Relaxed structures: amorphous Fe63B21Nb16

A learned potential made each cell by melting and quenching, and DFT then relaxed it at 0 K.

A cell of the glass, with its volume free (B20Fe62Nb16), relaxed in r2SCAN:
98
Lattice="10.4279 0 0 0 10.4279 0 0 0 10.4279" pbc="T T T"
Nb 7.331 9.528 0.079
Fe 4.359 6.028 0.366
Fe 10.129 4.539 0.466
B 6.432 6.926 0.516
Fe 2.272 4.41 0.815
B 9.596 2.453 0.885
Fe 2.787 10.099 0.894
Fe 7.843 5.294 1.077
Fe 7.767 1.383 1.244
Nb 5.707 3.261 1.337
B 9.186 8.77 1.314
Fe 10.229 6.91 1.367
Fe 5.283 0.61 1.529
Nb 2.316 7.229 1.45
Nb 4.929 8.451 1.542
Fe 9.864 0.525 1.781
Fe 3.273 2.458 1.76
Fe 7.673 7.513 2.012
Fe 0.799 9.077 2.068
Fe 8.397 3.361 2.328
B 0.82 5.323 2.264
Fe 0.506 3.086 2.638
Fe 1.924 0.843 2.741
Nb 5.941 5.68 2.76
B 3.806 10.219 2.842
B 6.809 1.684 2.978
Nb 7.457 9.828 2.98
Nb 2.95 5.001 3.161
B 6.129 7.925 3.328
Nb 9.064 5.677 3.354
B 0.904 6.766 3.382
Fe 9.514 8.39 3.405
B 4.686 3.543 3.564
Fe 4.863 1.464 3.709
Fe 2.541 8.66 3.675
Fe 8.862 1.625 3.928
Fe 6.756 3.412 4.014
Fe 4.336 7.117 4.063
B 9.395 3.613 4.32
B 3.123 0.218 4.389
Fe 0.758 4.828 4.498
Nb 0.319 0.092 4.574
Nb 2.657 2.565 4.705
Fe 7.435 7.452 4.73
Nb 5.151 9.376 4.852
Fe 6.909 1.024 5.212
Fe 4.635 4.934 5.223
Fe 2.288 6.683 5.226
B 2.557 4.739 5.526
Nb 10.359 7.511 5.507
Fe 7.069 5.144 5.569
Fe 8.288 9.466 5.638
Fe 0.222 2.677 5.703
Fe 5.439 2.744 5.91
Fe 8.189 3.034 5.986
B 3.624 7.865 5.999
Fe 2.318 9.512 6
Fe 9.471 5.043 6.205
Fe 3.884 0.905 6.26
Fe 5.453 6.927 6.352
B 0.987 0.785 6.686
B 6.56 8.61 6.799
Fe 9.073 0.982 6.911
Fe 3.408 3.719 7.06
Fe 1.259 5.309 7.07
Fe 7.743 6.905 7.147
Fe 0.08 9.456 7.313
Fe 6.128 0.145 7.368
Fe 4.372 8.942 7.515
Fe 5.817 4.448 7.562
Fe 1.916 7.855 7.607
Fe 1.794 2.309 7.716
Fe 7.154 2.438 7.898
Fe 10.042 7.085 7.879
Nb 3.707 6.125 8.043
Fe 8.258 9.094 8.055
Fe 4.527 1.934 8.236
Fe 9.936 3.068 8.23
Fe 8.203 4.766 8.254
B 0.321 0.895 8.419
Nb 2.491 0.047 8.588
B 7.622 0.536 8.558
B 10.227 5.152 8.71
Fe 5.925 7.755 8.967
Fe 1.668 4.129 9.087
Fe 9.123 1.088 9.649
Fe 4.24 3.845 9.643
Fe 1.206 6.464 9.62
B 2.802 2.365 9.739
Fe 6.303 5.248 9.685
Fe 3.277 8.183 9.694
Fe 4.878 10.054 9.695
Fe 6.284 1.545 9.836
Nb 8.629 7.007 9.874
Nb 0.319 9.201 9.941
Fe 7.987 3.3 10.153
B 4.202 1.59 10.396
Fe 0.929 1.849 10.399

A cell of the glass, with its volume free (B22Fe64Nb16), relaxed in r2SCAN:
102
Lattice="10.5147 0 0 0 10.5147 0 0 0 10.5147" pbc="T T T"
B 8.206 7.797 0.027
Fe 3.38 3.231 0.225
Nb 5.95 7.298 0.215
Fe 1.679 1.094 0.309
Fe 3.015 7.826 0.27
Nb 10.508 7.493 0.817
B 9.603 5.348 1.038
Fe 8.034 1.604 1.11
Fe 4.763 9.32 1.132
Fe 10.218 10.404 1.192
Fe 7.982 9.343 1.289
Nb 5.7 3.363 1.539
B 1.741 2.712 1.591
Fe 1.153 4.782 1.586
Fe 3.6 1.227 1.749
Fe 10.245 2.356 1.762
Nb 3.918 5.692 1.797
Fe 7.953 6.668 1.815
Fe 2.107 9.441 1.778
Fe 5.924 0.722 1.872
Fe 8.129 4.25 2.078
B 6.309 5.429 2.535
B 3.566 7.968 2.489
Fe 5.68 7.45 2.745
B 7.538 0.112 2.789
Fe 1.717 6.924 2.835
B 6.3 9.374 2.849
Fe 3.14 3.284 2.883
Fe 10.423 8.791 3.118
Nb 1.354 0.926 3.283
Fe 7.66 2.149 3.403
Nb 9.794 5.987 3.396
Fe 8.034 8.405 3.496
Fe 9.251 0.232 3.625
B 6.81 4.019 3.647
B 2.589 5.075 3.619
Fe 5.198 2.164 3.72
Fe 0.772 3.701 3.717
Nb 4.175 9.983 3.683
B 9.748 2.21 3.812
Fe 4.855 4.652 3.966
B 3.322 1.622 4.23
Fe 2.018 8.802 4.278
Fe 6.574 0.098 4.598
B 6.017 8.465 4.609
Nb 3.917 6.885 4.728
Fe 8.84 3.833 4.84
Nb 7.054 6.121 4.81
Fe 1.338 5.871 5.111
Fe 10.363 7.675 5.286
Fe 0.211 10.196 5.393
Fe 0.326 2.095 5.537
Fe 6.276 3.203 5.536
Nb 2.913 3.553 5.586
Fe 2.416 0.514 5.889
Fe 4.642 1.332 5.934
Nb 8.326 1.375 5.898
B 0.369 4.075 5.977
Nb 8.164 8.756 5.993
Fe 4.179 9.172 6.001
Fe 9.384 5.624 6.32
B 2.897 5.773 6.55
Fe 4.973 5.191 6.566
Fe 5.803 7.653 6.624
Nb 2.014 8.179 6.791
B 4.835 3.11 7.129
Fe 7.242 4.459 7.244
B 7.717 6.654 7.182
B 10.33 1.008 7.273
Nb 6.034 10.271 7.297
Fe 10.126 9.479 7.467
Fe 1.149 5.308 7.58
B 3.457 10.167 7.622
Fe 1.348 2.475 7.674
Nb 9.448 3.262 7.825
Fe 6.494 2.09 8.008
Fe 9.805 7.187 7.95
Fe 8.35 0.384 8.165
Fe 3.575 1.684 8.178
Fe 3.216 4.174 8.187
Fe 3.587 6.61 8.33
Fe 5.959 6.314 8.409
Fe 1.491 10.513 8.368
Fe 7.529 8.316 8.537
Fe 4.697 8.645 8.746
B 4.902 3.163 8.965
Fe 1.329 7.778 9.126
Fe 10.232 1.239 9.522
B 8.086 1.878 9.523
Nb 8.199 5.806 9.493
Fe 6.859 3.579 9.747
Fe 0.065 5.407 9.656
Fe 9.567 9.129 9.654
Fe 1.12 3.303 9.947
Fe 4.829 5.003 9.896
Fe 6.595 10.09 9.913
Fe 3.293 10.157 9.865
Fe 2.344 5.569 10.131
B 8.558 0.24 10.25
Fe 5.109 1.398 10.161
B 1.141 9.533 10.322
Fe 9.194 3.515 10.493

A cell of the glass, with its volume free (B20Fe62Nb16), relaxed in r2SCAN:
98
Lattice="10.4124 0 0 0 10.4124 0 0 0 10.4124" pbc="T T T"
B 0.201 8.748 0.085
Fe 7.838 5.562 0.236
Fe 1.767 10.222 0.204
B 6.015 9.605 0.333
Fe 10.382 6.558 0.513
Fe 6.059 7.446 0.508
Nb 5.741 3.166 0.685
Fe 2.983 2.54 0.79
Nb 0.345 1.983 0.912
Fe 1.805 4.833 0.854
Nb 3.987 8.749 1.103
Fe 9.829 4.216 1.27
Fe 4.074 6.069 1.356
Fe 9.557 10.121 1.411
Fe 8.051 1.837 1.586
B 7.812 3.854 1.612
Fe 5.566 0.804 1.809
B 2.135 6.89 1.756
B 7.393 7.094 1.959
Fe 6.17 5.3 2.103
Fe 9.277 7.821 2.141
Fe 7.011 9.165 2.069
Fe 1.09 8.637 2.185
Nb 2.816 0.478 2.573
Fe 1.647 3.173 2.815
Fe 8.425 5.48 2.786
B 9.305 1.103 2.943
Fe 4.126 3.068 2.92
Fe 5.469 7.434 3.021
Fe 2.73 5.285 3.075
B 4.648 9.507 3.188
Fe 9.47 3.161 3.261
Nb 0.395 5.766 3.264
Fe 7.376 0.48 3.565
Nb 6.784 3.099 3.65
Fe 3.004 7.756 3.726
Fe 0.681 1.204 3.767
Fe 9.513 9.632 3.846
Fe 4.937 1.086 4.105
Fe 4.773 5.227 4.177
B 6.873 5.468 4.215
Nb 7.955 7.557 4.459
B 2.923 3.807 4.596
Fe 6.08 9.241 4.618
Fe 0.023 7.699 4.832
Fe 2.654 1.765 4.941
Fe 0.774 3.545 5.004
Fe 3.779 9.728 5.121
Fe 8.652 4.653 5.159
Nb 9.018 1.612 5.33
Nb 1.374 9.725 5.3
B 7.983 9.823 5.295
Fe 4.704 3.056 5.445
B 6.229 4.418 5.431
Fe 4.915 7.335 5.364
Fe 2.721 5.726 5.47
Fe 6.751 6.096 6.345
Nb 6.339 0.725 6.358
Nb 0.458 5.799 6.528
B 5.01 9.091 6.644
Fe 7.123 3.173 6.731
Fe 0.707 1.323 6.832
B 0.447 8.188 6.834
Fe 7.037 8.589 6.913
Fe 9.283 9.686 6.911
Fe 9.899 3.37 7.021
Nb 2.435 3.463 7.107
Fe 4.604 5.198 7.055
Fe 8.887 7.167 7.076
Nb 2.918 7.918 7.14
B 4.99 2.702 7.344
Nb 3.602 0.555 7.395
B 5.303 7.44 7.405
Fe 8.303 4.886 7.858
Fe 8.618 1.667 8.013
Fe 1.26 9.625 8.246
B 7.619 10.21 8.295
Fe 2.194 5.704 8.503
Fe 6.178 1.672 8.705
Fe 6.087 4.226 8.697
Fe 6.709 6.613 8.701
Fe 0.22 7.491 8.695
Fe 5.493 9.299 8.759
Fe 1.625 1.651 9.031
Fe 3.971 2.598 9.054
B 8.942 6.396 9.097
Nb 0.026 4.459 9.21
B 3.234 9.231 9.212
Fe 4.333 7.042 9.268
Fe 9.808 0.14 9.359
B 2.151 3.613 9.524
Fe 3.856 4.748 9.778
Fe 8.199 3.11 9.911
Nb 8.257 8.459 9.876
Fe 2.074 7.661 10.118
Fe 4.267 0.563 10.164
Fe 7.41 0.57 10.28
B 5.681 5.525 10.36

A cell of the glass, with its volume free (B22Fe64Nb16), relaxed in r2SCAN:
102
Lattice="10.519 0 0 0 10.519 0 0 0 10.519" pbc="T T T"
Fe 9.245 1.545 0.128
Fe 8.064 3.741 0.072
Nb 3.084 7.174 0.255
Fe 3.086 1.052 0.42
Nb 0.972 9.711 0.355
Fe 5.418 0.273 0.481
B 3.25 3.1 0.52
B 7.185 9.726 0.613
Fe 8.066 7.739 0.785
Fe 5.676 8.069 0.825
Nb 1.569 4.886 0.902
Fe 5.789 3.038 1.083
B 10.019 3.534 1.197
Fe 7.382 1.232 1.426
Fe 4.606 5.067 1.65
Fe 0.405 7.588 1.62
Fe 7.052 5.467 1.653
Fe 8.99 9.875 1.7
Fe 9.476 5.654 1.764
Fe 3.815 9.425 1.815
Fe 4.588 1.187 2.548
Nb 10.354 1.526 2.485
Fe 2.451 2.874 2.488
Fe 8.327 3.243 2.508
B 9.186 8.003 2.52
Fe 2.137 0.424 2.558
B 1.104 6.056 2.889
Nb 6.417 9.652 2.875
B 6.443 4.06 2.978
Fe 4.767 7.457 2.986
B 6.451 2.232 3.091
Fe 7.457 7.147 3.215
Fe 0.253 4.189 3.348
Nb 2.171 8.126 3.321
Fe 0.095 9.432 3.3
Fe 3.105 5.462 3.399
Fe 4.655 3.368 3.686
Fe 8.098 1.048 3.827
Fe 9.972 6.727 3.92
Fe 5.822 5.68 4.148
Fe 8.282 4.97 4.28
Fe 8.618 8.937 4.34
Fe 4.088 9.713 4.336
B 1 2.003 4.415
Fe 3.144 1.804 4.526
Fe 5.742 0.961 4.798
Fe 1.751 10.473 4.775
Fe 9.555 2.786 4.925
Fe 1.989 3.843 4.903
Fe 6.768 3.221 5.005
Fe 1.644 6.247 5.075
Fe 6.28 8.361 5.208
B 7.433 10.236 5.313
Nb 10.077 0.186 5.639
Nb 3.988 7.148 5.634
Fe 4.293 4.625 5.685
B 4.794 2.583 5.776
Fe 10.49 8.039 5.758
Fe 8.206 6.99 5.88
B 8.364 3.745 6.328
Nb 10.258 5.108 6.271
Fe 8.017 1.425 6.434
Fe 2.082 8.887 6.412
B 3.249 2.957 6.501
Nb 3.667 0.672 6.652
Nb 1.047 2.289 6.834
Nb 6.56 5.32 6.811
B 5.911 1.715 6.908
Fe 6.105 10.152 6.945
Fe 8.339 9.183 7.1
Fe 2.486 4.705 7.243
B 7.079 3.03 7.302
B 9.72 7.119 7.484
Fe 6.106 7.7 7.533
Fe 1.53 6.886 7.557
Fe 3.928 8.709 7.789
Fe 5.019 3.393 7.906
Fe 4.15 6.168 8.118
Fe 0.1 8.98 8.1
Fe 9.262 3.003 8.199
Fe 9.914 0.711 8.333
Fe 8.733 5.254 8.407
Fe 1.925 0.179 8.538
Fe 2.945 2.483 8.702
Fe 0.721 4.457 8.693
Fe 4.692 0.682 8.807
B 7.053 3.88 8.779
Fe 8.179 7.477 8.828
B 1.96 8.562 8.942
Nb 7.065 1.526 9.123
B 2.196 5.735 9.171
B 4.925 7.72 9.349
Fe 6.328 9.238 9.267
Fe 3.73 4.504 9.746
Nb 6.126 5.76 9.828
Nb 0.099 6.92 9.798
Fe 8.824 9.652 9.786
B 4.581 2.407 10.015
Fe 3.679 9.408 9.958
Nb 0.907 2.374 10.074
B 9.915 4.678 10.323
B 8.489 5.888 10.397
